Relaxed point defects in BiSb3Te6 (Cm)

Each is one defect in a periodic cell, named by the atoms that it adds and removes. Nearby atoms may have rearranged, and its site needn't be the most stable one. Unless it was free, the lattice is the bulk crystal's, which may come from another functional.

One interstitial Sb atom (Bi5Sb16Te30, charge +2, atomic moments summing to 0.5 μB), relaxed in r2SCAN+rVV10:
51
Lattice="-0.8892 -8.6245 7.419 -10.4488 6.4684 -0.0035 -9.5596 -6.4684 -7.4225" pbc="T T T"
Te -19.977 -0.019 -7.37
Te -13.434 -4.307 -6.586
Sb -17.997 -2.184 -5.958
Sb -11.97 -2.134 -5.2
Sb -11.889 -6.435 -5.122
Te -16.498 -0.007 -4.61
Te -16.501 -4.35 -4.534
Te -10.002 -8.666 -3.752
Te -10.056 -4.301 -3.787
Te -13.723 2.057 -2.978
Te -13.892 -6.427 -2.886
Te -13.915 -2.109 -2.895
Bi -8.224 -6.551 -2.38
Bi -8.452 -2.146 -2.35
Bi -18.603 -4.344 -2.231
Sb -4.95 -2.167 -1.904
Sb -12.251 -8.595 -1.496
Sb -12.335 -4.275 -1.517
Sb -12.217 -0.039 -1.435
Sb -11.951 4.306 -1.35
Te -6.539 -8.597 -0.814
Te -16.929 -6.503 -0.791
Te -6.572 -4.442 -0.799
Te -6.643 0.034 -0.701
Te -10.466 -6.413 -0.077
Te -10.484 -10.737 0.028
Te -10.467 -2.168 0.059
Te -10.429 2.112 0.052
Te -14.32 -8.588 0.758
Te -14.359 -4.281 0.766
Te -14.3 -0.005 0.803
Te -3.708 -2.186 0.898
Sb -8.529 -12.984 1.374
Sb -8.578 -8.487 1.354
Sb -8.478 -4.274 1.49
Sb -8.567 -0.041 1.59
Sb -12.756 -6.434 2.084
Sb -12.839 -2.183 2.204
Sb -2.285 -4.436 2.325
Te -7.122 -10.758 2.757
Te -6.965 -6.466 2.847
Te -6.908 -2.183 2.877
Te -10.934 -8.571 3.637
Te -10.891 -4.296 3.659
Te -10.889 -0.048 3.773
Te -4.254 -8.471 4.546
Te -4.273 -4.326 4.574
Bi -9.073 -6.448 5.138
Bi -8.976 -2.212 5.207
Sb -2.624 -6.359 6.077
Te -7.34 -4.37 6.647

Te in place of one Bi atom (Bi9Sb30Te61, charge +1), relaxed in r2SCAN+rVV10:
100
Lattice="-1.7784 0 14.8379 10.4488 -10.7807 0.0035 10.4488 10.7807 0.0035" pbc="T T T"
Te 10.447 -6.482 0.02
Te 10.44 -2.161 0.018
Te 10.442 2.151 0.022
Te 10.46 6.474 0.023
Te 10.444 10.771 0.021
Te 6.658 -4.305 0.791
Te 17.109 -2.139 0.781
Te 6.631 0.022 0.811
Te 17.106 2.167 0.78
Te 6.669 4.354 0.801
Sb 12.324 -8.61 1.474
Sb 12.337 -4.305 1.471
Sb 12.337 -0.005 1.468
Sb 12.343 4.299 1.47
Sb 12.331 8.605 1.476
Sb 8.138 -6.466 2.232
Sb 8.137 -2.15 2.235
Sb 18.58 -0.002 2.229
Sb 8.141 2.151 2.239
Sb 8.15 6.468 2.234
Te 13.863 -6.477 2.877
Te 13.87 -2.172 2.877
Te 13.871 2.129 2.875
Te 13.869 6.438 2.878
Te 3.374 -0.009 2.953
Te 10.002 -8.638 3.696
Te 9.981 -4.312 3.689
Te 9.984 0.003 3.691
Te 9.99 4.321 3.691
Te 10.014 8.652 3.707
Te 6.208 -6.465 4.516
Te 6.211 -2.148 4.513
Te 16.649 0.01 4.511
Te 6.214 2.173 4.517
Te 6.209 6.48 4.51
Bi 11.809 -6.466 5.186
Bi 11.828 -2.164 5.199
Te 1.307 -0.009 5.187
Bi 11.827 2.15 5.196
Bi 11.819 6.457 5.189
Sb 7.765 -8.617 5.941
Sb 7.777 -4.304 5.943
Sb 7.78 0.001 5.942
Sb 7.781 4.308 5.942
Sb 7.764 8.613 5.938
Te 2.951 -2.106 6.65
Te 2.926 2.069 6.633
Te 13.424 -4.333 6.69
Te 13.419 -0.011 6.692
Te 13.428 4.304 6.689
Te 9.548 -6.475 7.441
Te 9.552 -2.164 7.443
Te -0.863 -0.009 7.422
Te 9.555 2.151 7.445
Te 9.556 6.464 7.444
Te 5.744 -4.268 8.188
Te 16.215 -2.142 8.2
Te 5.769 0.02 8.209
Te 16.214 2.169 8.2
Te 5.754 4.305 8.188
Sb 11.418 -8.636 8.901
Sb 11.446 -4.316 8.889
Sb 11.449 -0.005 8.893
Sb 11.45 4.309 8.889
Sb 11.436 8.624 8.9
Sb 7.24 -6.464 9.648
Sb 7.247 -2.151 9.648
Sb 17.702 -0.004 9.648
Sb 7.252 2.152 9.649
Sb 7.242 6.459 9.648
Te 12.979 -6.497 10.282
Te 12.979 -2.18 10.295
Te 2.524 -0.017 10.303
Te 12.977 2.134 10.297
Te 12.991 6.453 10.287
Te 9.095 -8.618 11.097
Te 9.087 -4.313 11.106
Te 9.079 0.003 11.118
Te 9.093 4.322 11.11
Te 9.095 8.623 11.096
Te 5.316 -6.457 11.933
Te 5.31 -2.141 11.937
Te 15.778 0.009 11.913
Te 5.316 2.176 11.943
Te 5.317 6.478 11.931
Bi 10.942 -6.47 12.614
Bi 10.934 -2.163 12.614
Bi 0.494 -0.007 12.624
Bi 10.934 2.151 12.616
Bi 10.947 6.458 12.612
Sb 6.891 -8.622 13.361
Sb 6.888 -4.304 13.352
Sb 6.884 0.004 13.355
Sb 6.897 4.312 13.354
Sb 6.892 8.622 13.357
Te 12.533 -4.321 14.106
Te 2.095 -2.166 14.116
Te 12.536 -0.012 14.1
Te 2.092 2.143 14.116
Te 12.541 4.294 14.104

Te in place of one Sb atom (Bi10Sb29Te61, charge +1), relaxed in r2SCAN+rVV10:
100
Lattice="-1.7784 0 14.8379 10.4488 -10.7807 0.0035 10.4488 10.7807 0.0035" pbc="T T T"
Te 10.446 -6.472 0.024
Te 10.446 -2.163 0.027
Te 0.005 -0.004 0.012
Te 10.444 2.156 0.031
Te 10.442 6.46 0.024
Te 6.648 -4.3 0.783
Te 17.101 -2.139 0.785
Te 6.652 0.014 0.776
Te 17.099 2.173 0.787
Te 6.638 4.339 0.78
Sb 12.345 -8.634 1.475
Sb 12.345 -4.319 1.471
Sb 12.354 -0.002 1.471
Sb 12.346 4.317 1.477
Sb 12.339 8.626 1.476
Sb 8.14 -6.474 2.229
Sb 8.145 -2.166 2.211
Sb 18.583 -0.001 2.231
Sb 8.136 2.171 2.211
Sb 8.135 6.473 2.233
Te 13.896 -6.502 2.883
Te 13.882 -2.176 2.879
Te 3.426 -0.023 2.87
Te 13.878 2.142 2.887
Te 13.887 6.467 2.889
Te 9.983 -8.62 3.687
Te 9.985 -4.308 3.689
Te 9.965 0.01 3.691
Te 9.977 4.318 3.687
Te 9.98 8.63 3.686
Te 6.195 -6.458 4.506
Te 6.202 -2.133 4.516
Te 16.647 0.014 4.513
Te 6.179 2.176 4.5
Te 6.191 6.488 4.509
Bi 11.83 -6.478 5.188
Bi 11.844 -2.168 5.191
Bi 1.381 -0.005 5.19
Bi 11.841 2.166 5.197
Bi 11.826 6.47 5.192
Sb 7.769 -8.624 5.935
Sb 7.774 -4.329 5.938
Sb 7.764 4.332 5.94
Sb 7.77 8.631 5.938
Te 7.807 0.008 5.951
Te 13.432 -4.322 6.683
Te 2.975 -2.169 6.682
Te 13.431 -0.007 6.688
Te 2.978 2.145 6.683
Te 13.433 4.306 6.687
Te 9.554 -6.469 7.438
Te 9.548 -2.165 7.441
Te 9.531 2.146 7.432
Te 9.548 6.458 7.439
Te 9.554 10.778 7.44
Te 5.763 -4.304 8.205
Te 16.205 -2.133 8.205
Te 5.752 0.012 8.199
Te 16.206 2.169 8.207
Te 5.75 4.342 8.205
Sb 11.451 -8.633 8.885
Sb 11.466 -4.331 8.893
Sb 11.459 -0.002 8.893
Sb 11.464 4.323 8.894
Sb 11.445 8.629 8.883
Sb 7.243 -6.479 9.65
Sb 7.248 -2.175 9.663
Sb 17.693 -0.001 9.655
Sb 7.237 2.174 9.666
Sb 7.239 6.478 9.652
Te 12.987 -6.485 10.297
Te 12.988 -2.171 10.296
Te 2.557 -0.022 10.273
Te 12.989 2.136 10.302
Te 12.976 6.438 10.29
Te 9.093 -8.62 11.109
Te 9.092 -4.307 11.107
Te 9.09 0.007 11.108
Te 9.083 4.313 11.103
Te 9.093 8.629 11.107
Te 5.309 -6.461 11.934
Te 5.306 -2.145 11.93
Te 15.756 0.015 11.939
Te 5.301 2.172 11.933
Te 5.304 6.488 11.935
Bi 10.94 -6.484 12.623
Bi 10.936 -2.164 12.605
Bi 0.495 -0.006 12.611
Bi 10.935 2.157 12.608
Bi 10.93 6.468 12.626
Sb 6.885 -8.624 13.357
Sb 6.882 -4.32 13.356
Sb 6.881 0.003 13.355
Sb 6.88 4.326 13.359
Sb 6.884 8.629 13.356
Te 12.538 -4.322 14.106
Te 2.091 -2.17 14.099
Te 12.529 -0.009 14.114
Te 2.098 2.14 14.101
Te 12.537 4.302 14.107

Sb in place of one Te atom (Bi10Sb31Te59, charge -1), relaxed in r2SCAN+rVV10:
100
Lattice="-1.7784 0 14.8379 10.4488 -10.7807 0.0035 10.4488 10.7807 0.0035" pbc="T T T"
Te 10.441 -6.474 0.024
Te 10.432 -2.16 0.036
Te 10.435 2.147 0.031
Te 10.444 6.462 0.022
Te 10.446 10.774 0.025
Te 6.631 -4.292 0.78
Te 17.103 -2.147 0.787
Sb 6.472 0.014 0.75
Te 17.106 2.181 0.787
Te 6.636 4.328 0.778
Sb 12.346 -8.62 1.478
Sb 12.304 -4.297 1.477
Sb 12.319 -0.005 1.473
Sb 12.307 4.288 1.47
Sb 12.344 8.613 1.474
Sb 8.148 -6.45 2.24
Sb 8.002 -2.071 2.178
Sb 18.584 -0.002 2.229
Sb 8.011 2.068 2.16
Sb 8.148 6.447 2.235
Te 13.869 -6.481 2.878
Te 13.857 -2.174 2.876
Te 3.435 -0.019 2.876
Te 13.859 2.131 2.868
Te 13.864 6.438 2.872
Te 9.983 -8.627 3.684
Te 9.988 -4.31 3.691
Te 9.975 0.004 3.682
Te 9.997 4.325 3.696
Te 9.983 8.631 3.683
Te 6.202 -6.453 4.513
Te 6.178 -2.133 4.518
Te 16.654 0.012 4.511
Te 6.184 2.163 4.511
Te 6.207 6.475 4.511
Bi 11.793 -6.435 5.169
Bi 11.81 -2.14 5.197
Bi 1.39 -0.007 5.203
Bi 11.815 2.132 5.194
Bi 11.796 6.426 5.167
Sb 7.779 -8.621 5.935
Sb 7.78 -4.303 5.931
Sb 7.78 0.004 5.935
Sb 7.782 4.303 5.922
Sb 7.78 8.623 5.936
Te 13.418 -4.32 6.686
Te 2.972 -2.174 6.691
Te 13.416 -0.012 6.687
Te 2.968 2.155 6.686
Te 13.423 4.298 6.684
Te 9.55 -6.474 7.443
Te 9.547 -2.161 7.44
Te 9.55 2.15 7.436
Te 9.556 6.466 7.444
Te 9.558 10.774 7.441
Te 5.77 -4.279 8.206
Te 16.214 -2.139 8.201
Te 5.767 0.017 8.207
Te 16.216 2.169 8.2
Te 5.772 4.321 8.203
Sb 11.449 -8.623 8.878
Sb 11.454 -4.303 8.89
Sb 11.399 -0.002 8.927
Sb 11.461 4.301 8.887
Sb 11.451 8.618 8.875
Sb 7.244 -6.464 9.648
Sb 7.246 6.461 9.646
Sb 7.258 -2.138 9.667
Sb 17.704 -0.003 9.656
Sb 7.257 2.139 9.662
Te 12.978 -6.479 10.3
Te 12.966 -2.17 10.307
Te 2.528 -0.017 10.296
Te 12.971 2.13 10.301
Te 12.98 6.438 10.292
Te 9.09 -8.619 11.108
Te 9.086 -4.31 11.11
Te 9.114 0.005 11.093
Te 9.085 4.314 11.109
Te 9.092 8.63 11.11
Te 5.314 -6.457 11.937
Te 5.29 -2.147 11.94
Te 15.765 0.012 11.936
Te 5.293 2.173 11.936
Te 5.316 6.478 11.934
Bi 10.939 -6.467 12.615
Bi 10.904 -2.15 12.63
Bi 0.484 -0.004 12.603
Bi 10.907 2.136 12.624
Bi 10.937 6.453 12.612
Sb 6.891 -8.623 13.361
Sb 6.889 -4.302 13.371
Sb 6.727 0.002 13.447
Sb 6.891 4.305 13.365
Sb 6.89 8.626 13.358
Te 12.515 -4.315 14.114
Te 2.093 -2.172 14.097
Te 12.525 -0.013 14.108
Te 2.097 2.143 14.103
Te 12.522 4.29 14.109

Bi in place of one Te atom (Bi11Sb30Te59, charge -1), relaxed in r2SCAN+rVV10:
100
Lattice="-1.7784 0 14.8379 10.4488 -10.7807 0.0035 10.4488 10.7807 0.0035" pbc="T T T"
Te 10.44 -6.475 0.025
Te 10.43 -2.158 0.035
Te 10.434 2.146 0.03
Te 10.443 6.463 0.022
Te 10.445 10.775 0.026
Bi 6.354 0.014 0.736
Te 6.635 -4.307 0.785
Te 17.102 -2.146 0.789
Te 17.105 2.179 0.789
Te 6.636 4.341 0.782
Sb 12.34 -8.619 1.483
Sb 12.303 -4.293 1.476
Sb 12.32 -0.004 1.472
Sb 12.306 4.284 1.468
Sb 12.337 8.61 1.479
Sb 8.15 -6.459 2.244
Sb 7.991 -2.096 2.191
Sb 18.585 -0.002 2.231
Sb 7.997 2.095 2.173
Sb 8.151 6.456 2.24
Te 13.867 -6.481 2.878
Te 13.859 -2.173 2.872
Te 3.424 -0.019 2.886
Te 13.861 2.131 2.865
Te 13.863 6.438 2.872
Te 9.986 -8.632 3.69
Te 9.993 -4.32 3.699
Te 9.977 0.005 3.676
Te 10.002 4.335 3.705
Te 9.987 8.636 3.691
Te 6.204 -6.457 4.516
Te 6.181 -2.141 4.525
Te 16.656 0.012 4.513
Te 6.187 2.177 4.526
Te 6.21 6.479 4.515
Bi 11.797 -6.435 5.173
Bi 11.811 -2.134 5.192
Bi 1.38 -0.005 5.224
Bi 11.816 2.128 5.19
Bi 11.799 6.425 5.169
Sb 7.778 -8.622 5.939
Sb 7.784 -4.309 5.936
Sb 7.788 0.004 5.931
Sb 7.787 4.311 5.928
Sb 7.781 8.624 5.94
Te 13.419 -4.318 6.684
Te 2.971 -2.172 6.697
Te 13.419 -0.011 6.679
Te 2.969 2.153 6.694
Te 13.424 4.297 6.684
Te 9.554 -6.48 7.448
Te 9.549 -2.163 7.437
Te -0.888 -0.007 7.448
Te 9.556 2.151 7.43
Te 9.562 6.475 7.452
Te 5.771 -4.281 8.207
Te 16.216 -2.138 8.203
Te 5.772 0.018 8.205
Te 16.216 2.17 8.203
Te 5.771 4.322 8.204
Sb 11.454 -8.621 8.887
Sb 11.46 -4.301 8.889
Sb 11.402 0 8.929
Sb 11.465 4.299 8.887
Sb 11.456 8.618 8.884
Sb 7.245 -6.464 9.65
Sb 7.244 6.462 9.647
Sb 7.259 -2.138 9.658
Sb 17.7 -0.001 9.66
Sb 7.258 2.139 9.653
Te 12.98 -6.474 10.305
Te 12.966 -2.168 10.308
Te 2.532 -0.014 10.309
Te 12.973 2.13 10.301
Te 12.982 6.434 10.297
Te 9.09 -8.618 11.111
Te 9.087 -4.309 11.109
Te 9.12 0.005 11.079
Te 9.086 4.313 11.108
Te 9.09 8.631 11.113
Te 5.317 -6.457 11.938
Te 5.294 -2.15 11.929
Te 15.763 0.013 11.936
Te 5.298 2.175 11.924
Te 5.317 6.478 11.935
Bi 10.932 -6.453 12.607
Bi 10.901 -2.148 12.632
Bi 0.479 -0.004 12.603
Bi 10.905 2.134 12.624
Bi 10.926 6.439 12.604
Sb 6.89 -8.622 13.362
Sb 6.893 -4.301 13.371
Sb 6.721 0.002 13.421
Sb 6.893 4.304 13.364
Sb 6.889 8.626 13.36
Te 12.514 -4.312 14.113
Te 2.08 -2.184 14.096
Te 12.525 -0.013 14.104
Te 2.089 2.149 14.101
Te 12.518 4.286 14.106
